Relaxed surfaces of Zn2SiO4 (Fd-3m)

Miller indices refer to the conventional cell with roughly a = 8.2 Å. A slab's termination, or an adsorbate's site, needn't be the most stable one. Unless it was free, the lattice is the bulk crystal's, which may come from another functional.

A (100) slab (24 O, 6 Si and 12 Zn atoms), relaxed in r2SCAN:
42
Lattice="5.7581 0 0 0 5.7581 0 0 0 26.1548" pbc="T T F"
O 0.247 2.81 6.873
O 2.632 2.81 6.873
Zn 4.319 2.811 7.186
Si 1.44 2.81 7.902
O 1.44 1.386 8.873
O 1.44 4.234 8.873
Zn 2.935 5.69 9.03
Zn 5.703 5.69 9.03
O 4.319 1.466 9.073
O 4.319 4.156 9.073
Si 4.319 2.811 10.049
Zn 1.44 1.366 11.009
O 2.947 2.811 10.981
O 5.69 2.811 10.981
Zn 1.44 4.255 11.009
O 2.967 5.69 11.113
O 5.67 5.69 11.113
Si 4.319 5.69 12.077
O 4.319 1.29 13.026
O 4.319 4.331 13.026
O 1.44 1.29 13.129
Zn 0 2.811 13.077
Zn 2.879 2.811 13.077
O 1.44 4.331 13.129
Si 1.44 5.69 14.078
O 0.088 5.69 15.042
O 2.791 5.69 15.042
Zn 4.319 1.366 15.146
Zn 4.319 4.255 15.146
O 0.068 2.811 15.174
O 2.811 2.811 15.174
Si 1.44 2.811 16.106
O 1.44 1.466 17.082
O 1.44 4.156 17.082
Zn 0.056 5.69 17.125
Zn 2.824 5.69 17.125
O 4.319 1.386 17.281
O 4.319 4.234 17.281
Si 4.319 2.81 18.252
Zn 1.44 2.811 18.969
O 3.126 2.81 19.282
O 5.511 2.81 19.282

A (100) slab (24 O, 6 Si and 12 Zn atoms), relaxed in r2SCAN with the first 20 atoms held:
42
Lattice="5.7581 0 0 0 5.7581 0 0 0 26.2743" pbc="T T F"
O 0.084 0 11.042
O 2.795 0 11.042
Zn 4.319 1.44 11.101
Zn 4.319 4.319 11.101
O 0.084 2.879 11.161
O 2.795 2.879 11.161
Si 1.44 2.879 12.119
Zn 0 0 13.137
Zn 2.879 0 13.137
O 1.44 1.524 13.077
O 1.44 4.234 13.077
O 4.319 1.524 13.197
O 4.319 4.234 13.197
Si 4.319 2.879 14.155
O 2.964 2.879 15.113
O 5.674 2.879 15.113
O 2.964 0 15.233
O 5.674 0 15.233
Zn 1.44 1.44 15.173
Zn 1.44 4.319 15.173
O 2.565 2.734 6.437
Zn 1.257 3.867 6.391
O 5.587 4.944 6.611
Zn 3.294 2.075 7.968
Si 5.249 5.136 8.161
O 4.642 0.822 8.611
O 4.481 3.839 8.864
O 1.044 4.789 8.927
O 1.687 1.451 9.156
Zn 0.388 2.784 9.181
Si 1.459 0.142 10.091
Si 4.338 0.142 16.183
O 4.566 1.451 17.118
Zn 3.267 2.784 17.094
O 3.923 4.789 17.347
O 1.602 3.839 17.41
O 1.763 0.822 17.663
Si 2.37 5.136 18.113
Zn 0.415 2.075 18.306
O 2.708 4.944 19.663
O 5.444 2.734 19.838
Zn 4.136 3.867 19.884

A (110) slab (32 O, 8 Si and 16 Zn atoms), relaxed in r2SCAN:
56
Lattice="5.7581 0 0 0 8.1432 0 0 0 25.4562" pbc="T T F"
O 1.44 0.646 6.84
O 4.319 7.934 6.914
Zn 4.319 1.576 7.247
Zn 1.44 7.112 7.693
Si 1.44 1.491 8.201
O 0.046 2.454 8.189
O 2.833 2.454 8.189
O 2.995 6.045 8.165
O 5.643 6.045 8.165
Si 4.319 7.034 8.228
Zn 0.071 4.355 8.972
Zn 2.808 4.355 8.972
O 1.44 0.366 9.419
O 4.319 8.019 9.594
Zn 4.319 1.987 9.987
O 1.44 3.738 10.124
O 4.319 3.991 10.123
Zn 0.039 7.903 11.11
Zn 2.84 7.903 11.11
O 0.056 1.861 11.34
O 2.823 1.861 11.34
O 2.983 5.894 11.269
O 5.654 5.894 11.269
Si 1.44 2.78 11.432
Si 4.319 4.98 11.475
Zn 1.44 5.788 12.532
O 4.319 7.829 12.702
O 1.44 8.039 12.682
O 1.44 3.758 12.755
O 4.319 3.967 12.775
Zn 4.319 1.716 12.924
Si 1.44 0.908 13.981
Si 4.319 6.852 14.024
O 2.935 5.933 14.116
O 5.702 5.933 14.116
O 0.104 1.822 14.187
O 2.775 1.822 14.187
Zn 2.919 3.832 14.346
Zn 5.719 3.832 14.346
O 4.319 7.81 15.332
O 1.44 8.063 15.333
Zn 1.44 6.058 15.47
O 1.44 3.948 15.862
O 4.319 4.438 16.037
Zn 2.95 0.284 16.484
Zn 5.687 0.284 16.484
Si 1.44 2.962 17.228
O 0.115 1.973 17.291
O 2.764 1.973 17.291
Si 4.319 5.563 17.255
O 2.925 6.526 17.267
O 5.712 6.526 17.267
Zn 4.319 3.04 17.763
Zn 1.44 5.647 18.209
O 1.44 3.862 18.542
O 4.319 4.718 18.617

A (211) slab (56 O, 14 Si and 28 Zn atoms), relaxed in r2SCAN:
98
Lattice="5.7581 0 0 0 14.1044 0 0 0 25.6731" pbc="T T F"
O 1.941 8.858 6.21
Zn 2.57 10.525 6.682
O 2.436 6.378 7.05
O 0.723 4.373 7.272
O 1.556 11.981 7.281
Si 1.791 7.903 7.459
Zn 4.346 6.861 7.791
O 4.147 10.821 7.825
Zn 0.007 2.9 8.05
Si 1.932 5.1 8.006
O 3.327 4.207 8.124
O 0.273 7.736 8.07
Zn 5.721 11.881 8.231
O 5.715 1.11 8.498
O 3.275 1.278 8.543
O 2.968 8.205 8.606
Zn 2.795 12.09 8.765
Zn 1.657 0.811 9.163
Si 4.43 0.615 9.42
Zn 4.219 9.588 9.364
O 4.439 13.066 9.407
O 1.571 5.772 9.48
Si 3.996 4.297 9.65
O 4.35 5.932 9.591
O 1.438 13.05 9.806
O 5.408 3.556 9.952
Zn 0.077 7.107 10.249
O 0.101 10.503 10.202
O 2.768 10.595 10.366
O 2.831 3.638 10.545
Zn 2.955 7.145 10.464
O 4.415 1.113 11
O 1.432 8.329 11.074
Si 1.411 10.012 11.087
Zn 4.442 11.727 11.11
O 4.397 8.33 11.215
O 1.475 1.023 11.252
Zn 1.365 4.685 11.259
Si 1.466 13.464 11.366
Zn 0.009 2.37 11.839
Zn 2.889 2.341 11.989
O 2.879 12.927 12.033
O 5.695 5.838 12.055
O 3.004 5.866 12.139
O 0.089 12.905 12.069
O 1.388 10.529 12.66
Zn 4.369 0 12.837
O 4.39 3.615 12.839
Zn 1.435 7.052 12.837
Si 4.356 8.836 12.79
O 4.39 10.489 12.834
Si 4.356 5.268 12.883
O 1.388 3.576 13.013
O 3.004 8.238 13.534
O 0.089 1.2 13.604
O 2.879 1.177 13.64
O 5.695 8.266 13.619
Zn 2.889 11.763 13.685
Zn 0.009 11.734 13.834
Si 1.466 0.641 14.307
Zn 1.365 9.419 14.414
O 1.475 13.082 14.421
O 4.397 5.774 14.459
Zn 4.442 2.378 14.563
Si 1.411 4.093 14.586
O 1.432 5.775 14.599
O 4.415 12.991 14.673
O 2.831 10.466 15.128
Zn 2.955 6.959 15.209
O 2.768 3.509 15.307
Zn 0.077 6.997 15.424
O 0.101 3.602 15.471
O 5.408 10.549 15.721
O 1.438 1.054 15.867
Si 3.996 9.807 16.024
O 4.35 8.173 16.082
O 1.571 8.333 16.193
O 4.439 1.038 16.266
Zn 4.219 4.517 16.309
Si 4.43 13.49 16.254
Zn 1.657 13.294 16.51
Zn 2.795 2.014 16.908
O 2.968 5.9 17.067
O 3.275 12.826 17.13
O 5.715 12.995 17.175
Zn 5.721 2.224 17.442
O 3.327 9.897 17.549
O 0.273 6.369 17.603
Zn 0.007 11.205 17.624
Si 1.932 9.004 17.668
O 4.147 3.284 17.848
Zn 4.346 7.244 17.882
Si 1.791 6.202 18.214
O 1.556 2.123 18.392
O 0.723 9.732 18.401
O 2.436 7.726 18.623
Zn 2.57 3.579 18.991
O 1.941 5.247 19.464

A (310) slab (64 O, 16 Si and 32 Zn atoms), relaxed in r2SCAN with the first 46 atoms held:
112
Lattice="8.1432 0 0 0 12.8755 0 0 0 24.316" pbc="T T F"
Si 3.054 0 10.227
Zn 2.036 3.219 10.227
Si 1.018 6.438 10.227
Zn 2.036 9.657 10.227
O 8.083 3.257 10.302
O 4.131 9.694 10.302
O 1.976 5.226 10.833
O 2.096 11.664 10.833
O 6.167 5.075 10.908
Zn 4.072 5.15 10.87
O 6.048 11.512 10.908
Zn 0 11.588 10.87
O 4.012 0.606 11.439
O 0.06 7.044 11.439
Zn 6.107 0.644 11.514
Si 7.125 3.863 11.514
Zn 6.107 7.082 11.514
Si 5.09 10.3 11.514
O 0.06 0.682 11.59
O 4.012 7.119 11.59
O 6.167 2.651 12.12
O 6.048 9.088 12.12
O 1.976 2.5 12.196
Zn 4.072 2.575 12.158
O 2.096 8.937 12.196
Zn 0 9.013 12.158
O 8.083 4.469 12.726
O 4.131 10.906 12.726
Si 1.018 1.288 12.802
Zn 2.036 4.506 12.802
Si 3.054 7.725 12.802
Zn 2.036 10.944 12.802
O 4.131 4.544 12.877
O 8.083 10.982 12.877
Zn 4.072 0 13.446
O 1.976 0.076 13.408
Zn 0 6.438 13.446
O 2.096 6.513 13.408
O 6.048 6.362 13.483
O 6.167 12.8 13.483
O 0.06 1.894 14.014
O 4.012 8.331 14.014
Zn 6.107 1.931 14.089
Si 5.09 5.15 14.089
Zn 6.107 8.369 14.089
Si 7.125 11.588 14.089
O 2.701 0.394 6.534
O 5.767 12.303 6.578
O 3.018 10.674 6.798
Zn 4.679 0.857 6.871
Zn 2.026 9.095 7.103
O 2.352 5.82 7.181
O 0.618 2.921 7.405
Zn 7.345 11.92 7.414
O 3.996 2.519 7.475
O 0.314 8.688 7.502
Zn 4.826 10.769 7.458
Si 2.427 12.026 7.507
Zn 2.147 1.905 7.633
Zn 0.961 4.709 7.644
O 3.637 8.162 7.575
O 0.917 11.856 8.008
O 6.017 3.955 8.242
Si 3.071 6.77 8.205
O 6.465 10.24 8.173
Zn 7.451 2.48 8.683
Si 7.468 9.076 8.695
Si 4.928 2.883 8.762
O 3.551 12.151 8.783
Zn 6.35 5.694 8.939
O 0.144 5.799 9.019
O 4.34 6.187 9.043
O 5.808 1.54 9.148
O 6.562 7.822 9.243
Zn 4.71 8.201 9.394
O 2.065 7.456 9.453
O 2.242 1.273 9.576
O 0.142 9.699 10.034
O 3.999 3.357 10.052
O 4.214 1.889 14.282
O 8.071 8.231 14.264
O 6.314 10.315 14.74
Zn 0.639 3.387 14.922
O 6.136 4.132 14.863
O 2.49 3.766 15.073
O 1.736 10.048 15.168
O 0.268 5.401 15.273
O 4.216 5.789 15.297
Zn 2.278 5.894 15.378
O 7.622 12.313 15.533
Si 3.397 2.512 15.621
Si 0.856 8.705 15.554
Zn 3.38 9.108 15.633
O 2.393 1.348 16.143
Si 7.143 4.818 16.111
O 1.946 7.633 16.074
O 4.988 12.608 16.308
O 7.709 3.426 16.741
Zn 5.033 6.879 16.672
Zn 6.219 9.683 16.683
O 4.386 2.9 16.814
O 8.067 9.069 16.841
Si 6.498 12.437 16.809
Zn 0.755 0.819 16.858
O 4.69 8.667 16.911
Zn 3.273 12.543 16.902
O 6.424 5.768 17.135
Zn 6.097 2.493 17.213
Zn 0.607 10.731 17.445
O 7.089 0.914 17.518
O 1.695 12.161 17.738
O 6.773 11.194 17.782
